Relaxed structures: Cmc21 BaMgF4(010) on Pm-3m BaZrO3(110)

1 cell of BaMgF4(010) on 1 of BaZrO3(110), with [100] along [001]; the film is strained by +2.9% and +2.1% in the plane and −1.7% along its normal. The learned potential PET-MAD placed the film on the substrate, for up to three pairs of terminations. DFT then relaxed up to 6 Å on each side of the interface, with the rest of the substrate held and the rest of the film rigid, and the same atoms of each slab alone.

The interface (13 Ba, 24 F, 6 Mg, 21 O and 7 Zr atoms), relaxed in r2SCAN+rVV10:
71
Lattice="4.1947 0 0 0 5.9322 0 0 0 56" pbc="T T F"
O 2.1 4.788 7.401
O 0.003 2.798 8.342
Ba 0.002 0.053 8.395
Zr 2.099 3.191 8.467
O 2.098 1.334 9.789
O 2.096 4.259 10.115
Zr 2.097 0.036 11.399
Ba 0.001 2.973 11.445
O 0.001 5.914 11.397
O 2.097 1.483 12.897
O 2.097 4.449 12.897
Ba 0 0 14.38
O 0 2.966 14.38
Zr 2.097 2.966 14.38
O 2.097 1.483 15.863
O 2.097 4.449 15.863
O 0 0 17.346
Zr 2.097 0 17.346
Ba 0 2.966 17.346
O 2.097 1.483 18.829
O 2.097 4.449 18.829
Ba 0 0 20.312
O 0 2.966 20.312
Zr 2.097 2.966 20.312
O 2.097 1.483 21.795
O 2.097 4.449 21.795
Ba 0.001 2.977 23.224
Zr 2.098 0.028 23.291
O 0.001 5.929 23.253
O 2.098 4.244 24.556
O 2.099 1.269 24.946
Zr 2.099 3.118 26.146
O 0.002 2.819 26.183
Ba 0.003 0.024 26.38
O 2.101 4.648 27.365
F 0.009 0.534 28.957
F 0.01 3.356 29.487
Ba 2.107 4.831 29.92
Mg 0.011 1.736 30.504
F 2.107 1.678 30.669
F 0.011 5.896 31.496
F 0.012 2.899 32.116
F 2.109 4.632 32.907
Mg 0.013 4.701 33.043
Ba 2.11 1.942 33.843
F 0.013 0.328 34.189
F 0.014 3.511 34.584
F 2.112 0.544 36.058
F 2.111 3.294 36.453
Ba 0.015 4.906 36.785
Mg 2.112 1.731 37.6
F 0.015 1.676 37.747
F 2.112 5.865 38.502
F 2.113 2.898 39.147
F 0.014 4.643 39.901
Mg 2.111 4.696 40.047
Ba 0.015 1.939 40.861
F 2.111 0.328 41.194
F 2.111 3.511 41.589
F 0.015 0.544 43.063
F 0.013 3.294 43.458
Ba 2.112 4.906 43.79
Mg 0.016 1.732 44.61
F 2.113 1.674 44.781
F 0.013 5.871 45.534
F 0.014 2.962 46.116
F 2.11 4.676 46.979
Mg 0.014 4.749 47.175
Ba 2.109 1.996 47.737
F 0.014 0.478 48.161
F 0.012 3.427 48.599

The strained slab of Cmc21 BaMgF4(010) alone (6 Ba, 24 F and 6 Mg atoms), relaxed in r2SCAN+rVV10:
36
Lattice="4.1947 0 0 0 5.9322 0 0 0 33.6" pbc="T T F"
F 0.018 0.468 7.024
F 0.018 3.45 7.45
Ba 2.113 4.969 7.89
Mg 0.019 1.794 8.443
F 2.115 1.716 8.646
F 0.018 0.013 9.511
F 0.017 2.924 10.081
F 2.115 4.653 10.837
Mg 0.018 4.711 11.017
Ba 2.114 1.946 11.809
F 0.018 0.339 12.166
F 0.019 3.522 12.561
F 2.117 0.555 14.035
F 2.115 3.305 14.43
Ba 0.019 4.917 14.761
Mg 2.117 1.742 15.577
F 0.02 1.687 15.724
F 2.116 5.876 16.479
F 2.118 2.909 17.124
F 0.019 4.654 17.878
Mg 2.116 4.707 18.024
Ba 0.019 1.95 18.838
F 2.115 0.339 19.171
F 2.116 3.522 19.566
F 0.019 0.555 21.04
F 0.018 3.305 21.435
Ba 2.117 4.917 21.767
Mg 0.021 1.743 22.587
F 2.118 1.685 22.758
F 0.018 5.882 23.511
F 0.019 2.972 24.093
F 2.115 4.686 24.956
Mg 0.019 4.76 25.152
Ba 2.114 2.007 25.714
F 0.018 0.488 26.138
F 0.017 3.437 26.576
